Relaxed structures from a DFT study of AlMe3 adsorbed on bare TiC(100)

They can include metastable forms and reference structures, such as a clean host or a free molecule. Learned potentials proposed many of the starting structures, and made any amorphous part.

A slab (AlC55H9Ti52), relaxed in r2SCAN+rVV10 with the first 52 atoms held:
117
Lattice="11.0156 0 0 0 11.0156 0 0 0 28" pbc="T T F"
C 0 0 5
Ti 2.118 0.424 5
C 4.237 0.847 5
Ti 6.355 1.271 5
C 8.473 1.695 5
Ti 10.592 2.118 5
C 1.695 2.542 5
Ti 3.813 2.966 5
C 5.931 3.389 5
Ti 8.05 3.813 5
C 10.168 4.237 5
Ti 1.271 4.66 5
C 3.389 5.084 5
Ti 5.508 5.508 5
C 7.626 5.931 5
Ti 9.745 6.355 5
C 0.847 6.779 5
Ti 2.966 7.203 5
C 5.084 7.626 5
Ti 7.203 8.05 5
C 9.321 8.473 5
Ti 0.424 8.897 5
C 2.542 9.321 5
Ti 4.66 9.745 5
C 6.779 10.168 5
Ti 8.897 10.592 5
Ti 0 0 7.16
C 2.118 0.424 7.16
Ti 4.237 0.847 7.16
C 6.355 1.271 7.16
Ti 8.473 1.695 7.16
C 10.592 2.118 7.16
Ti 1.695 2.542 7.16
C 3.813 2.966 7.16
Ti 5.931 3.389 7.16
C 8.05 3.813 7.16
Ti 10.168 4.237 7.16
C 1.271 4.66 7.16
Ti 3.389 5.084 7.16
C 5.508 5.508 7.16
Ti 7.626 5.931 7.16
C 9.745 6.355 7.16
Ti 0.847 6.779 7.16
C 2.966 7.203 7.16
Ti 5.084 7.626 7.16
C 7.203 8.05 7.16
Ti 9.321 8.473 7.16
C 0.424 8.897 7.16
Ti 2.542 9.321 7.16
C 4.66 9.745 7.16
Ti 6.779 10.168 7.16
C 8.897 10.592 7.16
Ti 2.119 0.423 9.289
C 4.237 0.847 9.318
Ti 6.354 1.278 9.303
C 8.471 1.697 9.328
Ti 10.593 2.119 9.294
C 1.696 2.542 9.314
Ti 3.819 2.968 9.3
C 5.935 3.392 9.335
Ti 8.035 3.823 9.325
C 10.165 4.238 9.329
Ti 1.273 4.662 9.29
C 3.389 5.083 9.321
Ti 5.518 5.5 9.314
C 7.625 5.928 9.335
Ti 9.737 6.353 9.303
C 0.848 6.779 9.317
Ti 2.965 7.202 9.292
C 5.085 7.625 9.32
Ti 7.202 8.044 9.3
C 9.32 8.475 9.319
Ti 0.425 8.897 9.291
C 2.542 9.32 9.317
Ti 4.66 9.743 9.29
C 6.779 10.168 9.315
Ti 8.897 10.591 9.288
C 0.001 11.014 9.315
Ti 0.005 0 11.392
Ti 4.231 0.836 11.39
Ti 8.485 1.672 11.396
Ti 1.698 2.538 11.389
Ti 10.193 4.234 11.398
Ti 3.384 5.089 11.393
Ti 0.846 6.781 11.394
Ti 5.077 7.63 11.393
Ti 9.329 8.483 11.39
Ti 2.541 9.32 11.395
Ti 6.777 10.168 11.39
C 2.117 0.42 11.496
C 6.349 1.252 11.491
C 10.601 2.11 11.477
C 3.79 2.96 11.487
Ti 5.905 3.375 11.489
C 8.055 3.81 11.539
C 1.27 4.66 11.501
C 5.487 5.521 11.515
Ti 7.629 5.962 11.489
C 9.762 6.368 11.494
C 2.962 7.206 11.498
C 7.198 8.073 11.487
C 0.425 8.9 11.497
C 4.655 9.744 11.498
C 8.901 10.594 11.5
H 5.04 3.139 13.573
Al 7.793 3.99 13.581
H 7.509 6.864 13.564
C 6.011 3.193 14.083
C 7.816 5.944 14.079
H 9.289 1.972 14.349
H 10.251 3.438 14.322
H 6.207 2.184 14.454
C 9.248 3.05 14.538
H 8.815 6.148 14.474
H 5.794 3.837 14.945
H 7.117 5.895 14.924
H 9.088 3.177 15.616

A slab (AlC55H9Ti52), relaxed in r2SCAN+rVV10 with the first 52 atoms held:
117
Lattice="11.0156 0 0 0 11.0156 0 0 0 28" pbc="T T F"
C 0 0 5
Ti 2.118 0.424 5
C 4.237 0.847 5
Ti 6.355 1.271 5
C 8.473 1.695 5
Ti 10.592 2.118 5
C 1.695 2.542 5
Ti 3.813 2.966 5
C 5.931 3.389 5
Ti 8.05 3.813 5
C 10.168 4.237 5
Ti 1.271 4.66 5
C 3.389 5.084 5
Ti 5.508 5.508 5
C 7.626 5.931 5
Ti 9.745 6.355 5
C 0.847 6.779 5
Ti 2.966 7.203 5
C 5.084 7.626 5
Ti 7.203 8.05 5
C 9.321 8.473 5
Ti 0.424 8.897 5
C 2.542 9.321 5
Ti 4.66 9.745 5
C 6.779 10.168 5
Ti 8.897 10.592 5
Ti 0 0 7.16
C 2.118 0.424 7.16
Ti 4.237 0.847 7.16
C 6.355 1.271 7.16
Ti 8.473 1.695 7.16
C 10.592 2.118 7.16
Ti 1.695 2.542 7.16
C 3.813 2.966 7.16
Ti 5.931 3.389 7.16
C 8.05 3.813 7.16
Ti 10.168 4.237 7.16
C 1.271 4.66 7.16
Ti 3.389 5.084 7.16
C 5.508 5.508 7.16
Ti 7.626 5.931 7.16
C 9.745 6.355 7.16
Ti 0.847 6.779 7.16
C 2.966 7.203 7.16
Ti 5.084 7.626 7.16
C 7.203 8.05 7.16
Ti 9.321 8.473 7.16
C 0.424 8.897 7.16
Ti 2.542 9.321 7.16
C 4.66 9.745 7.16
Ti 6.779 10.168 7.16
C 8.897 10.592 7.16
Ti 2.112 0.422 9.3
C 4.236 0.847 9.314
Ti 6.354 1.27 9.294
C 8.475 1.692 9.328
Ti 10.592 2.111 9.303
C 1.694 2.542 9.318
Ti 3.813 2.967 9.289
C 5.93 3.391 9.315
Ti 8.05 3.814 9.288
C 10.168 4.237 9.315
Ti 1.271 4.662 9.29
C 3.389 5.085 9.317
Ti 5.507 5.508 9.291
C 7.627 5.93 9.319
Ti 9.745 6.36 9.301
C 0.847 6.78 9.32
Ti 2.967 7.203 9.292
C 5.083 7.626 9.317
Ti 7.21 8.052 9.303
C 9.322 8.477 9.335
Ti 0.413 8.904 9.314
C 2.542 9.322 9.321
Ti 4.658 9.743 9.29
C 6.782 10.167 9.329
Ti 8.912 10.582 9.325
C 11.012 11.013 9.335
Ti 4.233 0.851 11.39
Ti 8.462 1.717 11.396
Ti 1.7 2.554 11.39
Ti 5.926 3.39 11.392
Ti 10.169 4.237 11.39
Ti 3.39 5.085 11.395
Ti 7.618 5.922 11.39
Ti 0.855 6.775 11.393
Ti 5.085 7.624 11.394
Ti 2.548 9.316 11.393
Ti 6.754 10.171 11.397
Ti 0.026 0.014 11.489
C 2.142 0.43 11.487
C 6.346 1.28 11.477
C 10.598 2.137 11.491
C 3.814 2.969 11.496
C 8.046 3.811 11.5
C 1.276 4.661 11.498
C 5.506 5.505 11.497
C 9.749 6.332 11.487
C 2.969 7.199 11.498
C 7.185 8.037 11.494
Ti 9.318 8.443 11.489
C 0.444 8.884 11.515
C 4.662 9.744 11.501
C 8.892 10.595 11.539
H 0.893 0.252 13.574
H 9.441 7.546 13.568
Al 9.153 10.417 13.582
C 10.937 0.197 14.082
C 9.127 8.464 14.082
H 6.7 10.979 14.325
H 7.665 1.426 14.353
C 7.704 0.347 14.54
H 10.739 1.206 14.452
H 8.126 8.257 14.471
H 9.82 8.514 14.932
H 0.136 10.568 14.944
H 7.866 0.218 15.617

A slab (AlC55H9Ti52), relaxed in r2SCAN+rVV10 with the first 52 atoms held:
117
Lattice="11.0156 0 0 0 11.0156 0 0 0 28" pbc="T T F"
C 0 0 5
Ti 2.118 0.424 5
C 4.237 0.847 5
Ti 6.355 1.271 5
C 8.473 1.695 5
Ti 10.592 2.118 5
C 1.695 2.542 5
Ti 3.813 2.966 5
C 5.931 3.389 5
Ti 8.05 3.813 5
C 10.168 4.237 5
Ti 1.271 4.66 5
C 3.389 5.084 5
Ti 5.508 5.508 5
C 7.626 5.931 5
Ti 9.745 6.355 5
C 0.847 6.779 5
Ti 2.966 7.203 5
C 5.084 7.626 5
Ti 7.203 8.05 5
C 9.321 8.473 5
Ti 0.424 8.897 5
C 2.542 9.321 5
Ti 4.66 9.745 5
C 6.779 10.168 5
Ti 8.897 10.592 5
Ti 0 0 7.16
C 2.118 0.424 7.16
Ti 4.237 0.847 7.16
C 6.355 1.271 7.16
Ti 8.473 1.695 7.16
C 10.592 2.118 7.16
Ti 1.695 2.542 7.16
C 3.813 2.966 7.16
Ti 5.931 3.389 7.16
C 8.05 3.813 7.16
Ti 10.168 4.237 7.16
C 1.271 4.66 7.16
Ti 3.389 5.084 7.16
C 5.508 5.508 7.16
Ti 7.626 5.931 7.16
C 9.745 6.355 7.16
Ti 0.847 6.779 7.16
C 2.966 7.203 7.16
Ti 5.084 7.626 7.16
C 7.203 8.05 7.16
Ti 9.321 8.473 7.16
C 0.424 8.897 7.16
Ti 2.542 9.321 7.16
C 4.66 9.745 7.16
Ti 6.779 10.168 7.16
C 8.897 10.592 7.16
Ti 2.11 0.421 9.303
C 4.238 0.847 9.317
Ti 6.354 1.271 9.292
C 8.474 1.694 9.32
Ti 10.592 2.113 9.3
C 1.694 2.543 9.319
Ti 3.814 2.966 9.291
C 5.931 3.389 9.317
Ti 8.05 3.812 9.29
C 10.168 4.237 9.315
Ti 1.271 4.659 9.288
C 3.391 5.083 9.315
Ti 5.508 5.507 9.289
C 7.627 5.931 9.318
Ti 9.744 6.362 9.303
C 0.845 6.781 9.328
Ti 2.967 7.203 9.294
C 5.085 7.626 9.314
Ti 7.209 8.052 9.3
C 9.324 8.476 9.335
Ti 0.409 8.908 9.325
C 2.539 9.322 9.329
Ti 4.663 9.746 9.29
C 6.779 10.168 9.321
Ti 8.908 10.585 9.313
C -0.001 11.012 9.335
Ti 4.235 0.849 11.394
Ti 8.466 1.698 11.393
Ti 1.703 2.552 11.39
Ti 5.93 3.388 11.395
Ti 10.167 4.236 11.39
Ti 3.395 5.084 11.392
Ti 7.62 5.92 11.39
Ti 0.859 6.756 11.396
Ti 5.088 7.622 11.39
Ti 2.567 9.318 11.398
Ti 6.773 10.173 11.393
Ti 0.003 0.031 11.489
C 2.136 0.437 11.494
C 6.351 1.274 11.498
C 10.587 2.142 11.487
C 3.814 2.968 11.497
C 8.044 3.813 11.498
C 1.275 4.662 11.5
C 5.507 5.505 11.496
C 9.739 6.336 11.491
C 2.975 7.194 11.477
C 7.179 8.044 11.487
Ti 9.294 8.459 11.489
C 0.429 8.894 11.538
C 4.659 9.745 11.501
C 8.877 10.605 11.515
H 10.889 0.929 13.566
H 8.429 8.225 13.574
Al 0.168 9.074 13.581
C 0.194 0.012 14.078
C 9.4 8.278 14.083
H 1.662 7.053 14.345
H 2.624 8.518 14.323
H 1.195 0.223 14.463
H 9.597 7.269 14.453
C 1.621 8.131 14.537
H 9.185 8.923 14.946
H 10.519 10.974 14.93
H 1.459 8.255 15.615

A slab (AlC55H9Ti52), relaxed in r2SCAN+rVV10 with the first 52 atoms held:
117
Lattice="11.0156 0 0 0 11.0156 0 0 0 28" pbc="T T F"
C 0 0 5
Ti 2.118 0.424 5
C 4.237 0.847 5
Ti 6.355 1.271 5
C 8.473 1.695 5
Ti 10.592 2.118 5
C 1.695 2.542 5
Ti 3.813 2.966 5
C 5.931 3.389 5
Ti 8.05 3.813 5
C 10.168 4.237 5
Ti 1.271 4.66 5
C 3.389 5.084 5
Ti 5.508 5.508 5
C 7.626 5.931 5
Ti 9.745 6.355 5
C 0.847 6.779 5
Ti 2.966 7.203 5
C 5.084 7.626 5
Ti 7.203 8.05 5
C 9.321 8.473 5
Ti 0.424 8.897 5
C 2.542 9.321 5
Ti 4.66 9.745 5
C 6.779 10.168 5
Ti 8.897 10.592 5
Ti 0 0 7.16
C 2.118 0.424 7.16
Ti 4.237 0.847 7.16
C 6.355 1.271 7.16
Ti 8.473 1.695 7.16
C 10.592 2.118 7.16
Ti 1.695 2.542 7.16
C 3.813 2.966 7.16
Ti 5.931 3.389 7.16
C 8.05 3.813 7.16
Ti 10.168 4.237 7.16
C 1.271 4.66 7.16
Ti 3.389 5.084 7.16
C 5.508 5.508 7.16
Ti 7.626 5.931 7.16
C 9.745 6.355 7.16
Ti 0.847 6.779 7.16
C 2.966 7.203 7.16
Ti 5.084 7.626 7.16
C 7.203 8.05 7.16
Ti 9.321 8.473 7.16
C 0.424 8.897 7.16
Ti 2.542 9.321 7.16
C 4.66 9.745 7.16
Ti 6.779 10.168 7.16
C 8.897 10.592 7.16
Ti 2.128 0.431 9.29
C 4.235 0.848 9.316
Ti 6.356 1.276 9.297
C 8.473 1.689 9.336
Ti 10.585 2.125 9.295
C 1.696 2.546 9.315
Ti 3.814 2.969 9.29
C 5.932 3.388 9.319
Ti 8.047 3.814 9.294
C 10.167 4.235 9.322
Ti 1.274 4.653 9.286
C 3.39 5.082 9.316
Ti 5.507 5.504 9.291
C 7.625 5.926 9.32
Ti 9.744 6.348 9.295
C 0.845 6.782 9.333
Ti 2.971 7.198 9.292
C 5.083 7.623 9.316
Ti 7.196 8.041 9.288
C 9.322 8.478 9.349
Ti 0.432 8.906 9.318
C 2.541 9.319 9.322
Ti 4.659 9.743 9.278
C 6.779 10.169 9.324
Ti 8.894 10.597 9.297
C 11.01 11.011 9.341
Ti 0.037 0.052 11.389
Ti 4.234 0.855 11.389
Ti 8.46 1.732 11.427
Ti 1.702 2.547 11.389
Ti 5.921 3.392 11.396
Ti 10.169 4.238 11.395
Ti 3.393 5.079 11.396
Ti 7.616 5.918 11.395
Ti 0.859 6.722 11.38
Ti 5.081 7.612 11.389
Ti 9.262 8.429 11.395
Ti 2.592 9.319 11.384
Ti 6.729 10.158 11.366
C 2.131 0.448 11.485
C 6.337 1.275 11.5
C 10.61 2.131 11.498
C 3.816 2.971 11.499
C 8.047 3.817 11.505
C 1.272 4.661 11.503
C 5.505 5.503 11.5
C 9.739 6.349 11.511
C 2.973 7.189 11.5
C 7.186 8.037 11.493
C 4.66 9.74 11.499
C 0.447 8.895 11.607
C 8.887 10.584 11.612
C 0.759 9.26 13.057
H 1.843 9.314 13.359
H 0.386 10.276 13.401
Al 8.773 10.747 13.547
H 8.43 2.396 13.784
H 0.325 8.567 13.789
H 9.014 8.207 14.195
C 8.591 1.495 14.389
C 8.784 9.156 14.694
H 9.495 1.693 14.976
H 7.746 1.448 15.086
H 7.783 9.027 15.121
H 9.477 9.266 15.534

A slab (AlC55H9Ti52), relaxed in rev-vdW-DF2 with the first 52 atoms held:
117
Lattice="11.0101 0 0 0 11.0101 0 0 0 27.986" pbc="T T F"
C 0 0 4.998
Ti 2.117 0.424 4.998
C 4.235 0.847 4.998
Ti 6.352 1.27 4.998
C 8.469 1.694 4.998
Ti 10.587 2.117 4.998
C 1.694 2.541 4.998
Ti 3.811 2.965 4.998
C 5.928 3.387 4.998
Ti 8.046 3.811 4.998
C 10.163 4.235 4.998
Ti 1.27 4.658 4.998
C 3.387 5.082 4.998
Ti 5.505 5.505 4.998
C 7.622 5.928 4.998
Ti 9.74 6.352 4.998
C 0.847 6.776 4.998
Ti 2.965 7.199 4.998
C 5.082 7.622 4.998
Ti 7.199 8.046 4.998
C 9.316 8.469 4.998
Ti 0.424 8.893 4.998
C 2.541 9.316 4.998
Ti 4.658 9.74 4.998
C 6.776 10.163 4.998
Ti 8.893 10.587 4.998
Ti 0 0 7.156
C 2.117 0.424 7.156
Ti 4.235 0.847 7.156
C 6.352 1.27 7.156
Ti 8.469 1.694 7.156
C 10.587 2.117 7.156
Ti 1.694 2.541 7.156
C 3.811 2.965 7.156
Ti 5.928 3.387 7.156
C 8.046 3.811 7.156
Ti 10.163 4.235 7.156
C 1.27 4.658 7.156
Ti 3.387 5.082 7.156
C 5.505 5.505 7.156
Ti 7.622 5.928 7.156
C 9.74 6.352 7.156
Ti 0.847 6.776 7.156
C 2.965 7.199 7.156
Ti 5.082 7.622 7.156
C 7.199 8.046 7.156
Ti 9.316 8.469 7.156
C 0.424 8.893 7.156
Ti 2.541 9.316 7.156
C 4.658 9.74 7.156
Ti 6.776 10.163 7.156
C 8.893 10.587 7.156
Ti 2.117 0.422 9.283
C 4.235 0.846 9.311
Ti 6.351 1.277 9.295
C 8.467 1.696 9.32
Ti 10.588 2.117 9.286
C 1.695 2.541 9.307
Ti 3.817 2.966 9.293
C 5.931 3.39 9.328
Ti 8.032 3.821 9.317
C 10.161 4.236 9.32
Ti 1.272 4.66 9.283
C 3.388 5.081 9.313
Ti 5.515 5.498 9.305
C 7.621 5.925 9.328
Ti 9.732 6.35 9.295
C 0.848 6.776 9.31
Ti 2.963 7.199 9.285
C 5.082 7.621 9.313
Ti 7.199 8.041 9.293
C 9.316 8.47 9.312
Ti 0.424 8.893 9.284
C 2.541 9.316 9.31
Ti 4.658 9.739 9.283
C 6.775 10.163 9.308
Ti 8.893 10.586 9.282
C 0.001 11.009 9.309
Ti 0.004 -0.001 11.384
Ti 4.229 0.837 11.382
Ti 8.48 1.674 11.388
Ti 1.696 2.538 11.381
Ti 10.185 4.232 11.388
Ti 3.382 5.086 11.385
Ti 0.846 6.777 11.386
Ti 5.075 7.626 11.385
Ti 9.323 8.478 11.382
Ti 2.54 9.315 11.387
Ti 6.774 10.163 11.383
C 2.116 0.42 11.497
C 6.347 1.252 11.494
C 10.596 2.109 11.478
C 3.787 2.958 11.486
Ti 5.905 3.375 11.476
C 8.052 3.808 11.531
C 1.27 4.658 11.501
C 5.486 5.518 11.516
Ti 7.626 5.955 11.475
C 9.757 6.364 11.495
C 2.961 7.202 11.498
C 7.194 8.069 11.486
C 0.425 8.895 11.498
C 4.653 9.74 11.498
C 8.897 10.587 11.5
H 5.016 3.136 13.556
Al 7.781 3.988 13.586
H 7.501 6.865 13.557
C 5.984 3.202 14.088
C 7.822 5.95 14.088
H 9.262 1.933 14.326
H 10.246 3.403 14.322
H 6.179 2.192 14.481
C 9.234 3.017 14.535
H 8.834 6.162 14.468
H 5.751 3.868 14.94
H 7.128 5.908 14.948
H 9.068 3.132 15.621

A slab (AlC55H9Ti52), relaxed in vdW-DF2 with the first 52 atoms held:
117
Lattice="11.2415 0 0 0 11.2415 0 0 0 28.574" pbc="T T F"
C 0 0 5.103
Ti 2.161 0.433 5.103
C 4.324 0.864 5.103
Ti 6.485 1.297 5.103
C 8.647 1.73 5.103
Ti 10.809 2.161 5.103
C 1.73 2.594 5.103
Ti 3.891 3.027 5.103
C 6.053 3.459 5.103
Ti 8.215 3.891 5.103
C 10.376 4.324 5.103
Ti 1.297 4.755 5.103
C 3.459 5.188 5.103
Ti 5.621 5.621 5.103
C 7.782 6.053 5.103
Ti 9.945 6.485 5.103
C 0.864 6.918 5.103
Ti 3.027 7.351 5.103
C 5.188 7.782 5.103
Ti 7.351 8.215 5.103
C 9.512 8.647 5.103
Ti 0.433 9.079 5.103
C 2.594 9.512 5.103
Ti 4.755 9.945 5.103
C 6.918 10.376 5.103
Ti 9.079 10.809 5.103
Ti 0 0 7.307
C 2.161 0.433 7.307
Ti 4.324 0.864 7.307
C 6.485 1.297 7.307
Ti 8.647 1.73 7.307
C 10.809 2.161 7.307
Ti 1.73 2.594 7.307
C 3.891 3.027 7.307
Ti 6.053 3.459 7.307
C 8.215 3.891 7.307
Ti 10.376 4.324 7.307
C 1.297 4.755 7.307
Ti 3.459 5.188 7.307
C 5.621 5.621 7.307
Ti 7.782 6.053 7.307
C 9.945 6.485 7.307
Ti 0.864 6.918 7.307
C 3.027 7.351 7.307
Ti 5.188 7.782 7.307
C 7.351 8.215 7.307
Ti 9.512 8.647 7.307
C 0.433 9.079 7.307
Ti 2.594 9.512 7.307
C 4.755 9.945 7.307
Ti 6.918 10.376 7.307
C 9.079 10.809 7.307
Ti 2.162 0.431 9.475
C 4.324 0.864 9.508
Ti 6.485 1.304 9.491
C 8.645 1.733 9.52
Ti 10.81 2.163 9.481
C 1.731 2.594 9.505
Ti 3.897 3.028 9.486
C 6.058 3.462 9.528
Ti 8.2 3.902 9.515
C 10.373 4.325 9.52
Ti 1.3 4.758 9.474
C 3.458 5.188 9.51
Ti 5.631 5.613 9.5
C 7.782 6.048 9.527
Ti 9.936 6.483 9.491
C 0.866 6.918 9.507
Ti 3.025 7.35 9.476
C 5.189 7.782 9.509
Ti 7.35 8.21 9.486
C 9.512 8.649 9.509
Ti 0.434 9.08 9.476
C 2.594 9.511 9.507
Ti 4.756 9.943 9.475
C 6.918 10.376 9.505
Ti 9.08 10.806 9.473
C 0.002 11.24 9.505
Ti 0.007 0 11.615
Ti 4.319 0.852 11.613
Ti 8.66 1.703 11.617
Ti 1.735 2.59 11.614
Ti 10.405 4.321 11.619
Ti 3.453 5.194 11.616
Ti 0.863 6.92 11.617
Ti 5.18 7.786 11.615
Ti 9.521 8.657 11.614
Ti 2.593 9.51 11.618
Ti 6.916 10.375 11.614
C 2.16 0.43 11.724
C 6.478 1.278 11.715
C 10.819 2.153 11.702
C 3.872 3.022 11.715
Ti 6.027 3.445 11.702
C 1.295 4.756 11.729
C 5.598 5.635 11.734
Ti 7.785 6.084 11.702
C 9.961 6.5 11.717
C 3.022 7.354 11.725
C 7.346 8.235 11.714
C 0.433 9.082 11.725
C 4.75 9.944 11.725
C 9.083 10.812 11.727
C 8.218 3.89 11.808
H 5.212 3.277 13.942
Al 7.963 4.066 13.927
H 7.616 6.911 13.926
C 6.175 3.251 14.464
C 7.999 6.033 14.457
H 10.447 3.514 14.643
H 9.496 2.035 14.674
H 6.333 2.21 14.761
H 9.016 6.285 14.771
C 9.451 3.113 14.867
H 5.984 3.835 15.375
H 7.369 5.987 15.356
H 9.297 3.235 15.947
